Relaxed structures: P42/ncm AuI(001) on P63/mmc SrIn2P2(0001)

5 cells of AuI(001) on 6 of SrIn2P2(0001), with [100] along [11-20]; the film is strained by −0.2% and −4.0% in the plane and +2.1% along its normal. The learned potential PET-MAD placed the film on the substrate, for up to three pairs of terminations. DFT then relaxed up to 6 Å on each side of the interface, with the rest of the substrate held and the rest of the film rigid, and the same atoms of each slab alone.

The interface (30 Au, 30 I, 36 In, 36 P and 18 Sr atoms), relaxed in r2SCAN+rVV10:
150
Lattice="4.1076 0 0 0 21.3436 0 0 0 60.48" pbc="T T F"
In 2.053 1.188 7.441
In 0 4.745 7.441
In 2.053 8.302 7.441
In 0 11.859 7.441
In 2.053 15.417 7.441
In 0 18.974 7.441
P 0 2.374 8.653
P 2.054 5.932 8.653
P 0 9.489 8.653
P 2.054 13.046 8.653
P 0 16.604 8.653
P 2.054 20.161 8.653
Sr 0 0.002 10.58
Sr 2.054 3.559 10.58
Sr 0 7.116 10.58
Sr 2.054 10.674 10.58
Sr 0 14.231 10.58
Sr 2.054 17.788 10.58
P 2.054 1.186 12.563
P 0 4.743 12.563
P 2.054 8.3 12.563
P 0 11.858 12.563
P 2.054 15.415 12.563
P 0 18.972 12.563
In 0 2.372 13.697
In 2.054 5.929 13.697
In 0 9.486 13.697
In 2.054 13.043 13.697
In 0 16.601 13.697
In 2.054 20.158 13.697
In 0 2.372 16.476
In 2.054 5.929 16.476
In 0 9.486 16.476
In 2.054 13.043 16.476
In 0 16.601 16.476
In 2.054 20.158 16.476
P 2.054 1.186 17.611
P 0 4.743 17.611
P 2.054 8.3 17.611
P 0 11.858 17.611
P 2.054 15.415 17.611
P 0 18.972 17.611
Sr 0 0 19.557
Sr 2.054 3.557 19.557
Sr 0 7.114 19.557
Sr 2.054 10.672 19.557
Sr 0 14.229 19.557
Sr 2.054 17.786 19.557
P 0 2.372 21.503
P 2.054 5.929 21.503
P 0 9.486 21.503
P 2.054 13.043 21.503
P 0 16.601 21.503
P 2.054 20.158 21.503
In 2.054 1.186 22.637
In 0 4.743 22.637
In 2.054 8.3 22.637
In 0 11.858 22.637
In 2.054 15.415 22.637
In 0 18.972 22.637
In 2.054 1.186 25.416
In 0 4.743 25.416
In 2.054 8.3 25.416
In 0 11.858 25.416
In 2.054 15.415 25.416
In 0 18.972 25.416
P 0 2.372 26.551
P 2.054 5.929 26.551
P 0 9.486 26.551
P 2.054 13.043 26.551
P 0 16.601 26.551
P 2.054 20.158 26.551
Sr 2.069 17.807 28.446
Sr 0.002 0.004 28.505
Sr 2.054 3.588 28.501
Sr 4.106 7.097 28.51
Sr 2.045 10.695 28.49
Sr 0.005 14.201 28.477
P 0.002 4.781 30.433
P 2.067 15.379 30.411
P 0.031 19.011 30.419
P 2.047 8.266 30.509
P 4.088 11.9 30.485
P 2.055 1.123 30.619
In 0.017 16.631 31.293
In 4.106 2.455 31.387
In 4.102 9.532 31.369
In 2.039 13.059 31.831
In 2.084 20.021 31.813
In 2.055 5.873 31.927
I 0.074 16.606 34.194
I 0.15 3.771 34.287
I 3.989 8.046 34.277
I 3.929 20.877 34.392
I 0.231 12.278 34.502
Au 1.079 0.527 36.549
Au 3.183 2.71 36.486
Au 0.981 9.057 36.499
Au 1.08 4.854 36.583
Au 3.103 6.905 36.552
Au 3.1 11.235 36.615
Au 1.225 13.483 36.612
Au 3.224 15.592 36.634
Au 1.062 17.566 36.635
Au 3.037 19.686 36.573
I 2.174 1.676 38.699
I 1.974 10.076 38.729
I 2.12 5.892 38.821
I 2.114 18.723 38.836
I 2.187 14.446 38.856
I 0.063 3.761 41.58
I 0.063 8.029 41.58
I 0.063 12.298 41.58
I 0.063 16.567 41.58
I 0.063 20.835 41.58
Au 3.148 0.568 43.761
Au 1.091 2.703 43.767
Au 3.148 4.837 43.761
Au 1.091 6.971 43.767
Au 3.148 9.106 43.761
Au 1.091 11.24 43.767
Au 3.148 13.374 43.761
Au 1.091 15.509 43.767
Au 3.148 17.643 43.761
Au 1.091 19.777 43.767
I 2.117 1.632 45.945
I 2.117 5.901 45.945
I 2.117 10.169 45.945
I 2.117 14.438 45.945
I 2.117 18.707 45.945
I 0.045 3.784 48.715
I 0.045 8.052 48.715
I 0.045 12.321 48.715
I 0.045 16.59 48.715
I 0.045 20.858 48.715
Au 1.076 0.576 50.91
Au 3.124 2.704 50.908
Au 1.076 4.845 50.91
Au 3.124 6.973 50.908
Au 1.076 9.113 50.91
Au 3.124 11.242 50.908
Au 1.076 13.382 50.91
Au 3.124 15.51 50.908
Au 1.076 17.651 50.91
Au 3.124 19.779 50.908
I 2.105 1.644 53.11
I 2.105 5.912 53.11
I 2.105 10.181 53.11
I 2.105 14.45 53.11
I 2.105 18.718 53.11

The strained slab of P42/ncm AuI(001) alone (30 Au and 30 I atoms), relaxed in r2SCAN+rVV10:
60
Lattice="4.1076 0 0 0 21.3436 0 0 0 32" pbc="T T F"
I 0.064 3.763 6.663
I 0.064 8.031 6.663
I 0.064 12.3 6.663
I 0.064 16.569 6.663
I 0.064 20.838 6.663
Au 3.145 2.696 8.85
Au 3.145 6.965 8.85
Au 3.145 11.233 8.85
Au 3.145 15.502 8.85
Au 3.145 19.771 8.85
Au 1.089 0.559 8.851
Au 1.089 4.827 8.851
Au 1.089 9.096 8.851
Au 1.089 13.365 8.851
Au 1.089 17.634 8.851
I 2.117 1.629 11.033
I 2.117 5.898 11.033
I 2.117 10.167 11.033
I 2.117 14.435 11.033
I 2.117 18.704 11.033
I 0.064 3.762 13.812
I 0.064 8.03 13.812
I 0.064 12.299 13.812
I 0.064 16.568 13.812
I 0.064 20.837 13.812
Au 3.148 0.569 15.992
Au 1.091 2.704 15.998
Au 3.148 4.838 15.992
Au 1.091 6.972 15.998
Au 3.148 9.107 15.992
Au 1.091 11.241 15.998
Au 3.148 13.375 15.992
Au 1.091 15.51 15.998
Au 3.148 17.644 15.992
Au 1.091 19.778 15.998
I 2.118 1.633 18.176
I 2.118 5.902 18.176
I 2.118 10.17 18.176
I 2.118 14.439 18.176
I 2.118 18.708 18.176
I 0.046 3.785 20.947
I 0.046 8.053 20.947
I 0.046 12.322 20.947
I 0.046 16.591 20.947
I 0.046 20.86 20.947
Au 1.077 0.577 23.141
Au 3.125 2.705 23.139
Au 1.077 4.846 23.141
Au 3.125 6.974 23.139
Au 1.077 9.114 23.141
Au 3.125 11.242 23.139
Au 1.077 13.383 23.141
Au 3.125 15.511 23.139
Au 1.077 17.652 23.141
Au 3.125 19.78 23.139
I 2.105 1.645 25.342
I 2.105 5.913 25.342
I 2.105 10.182 25.342
I 2.105 14.451 25.342
I 2.105 18.72 25.342
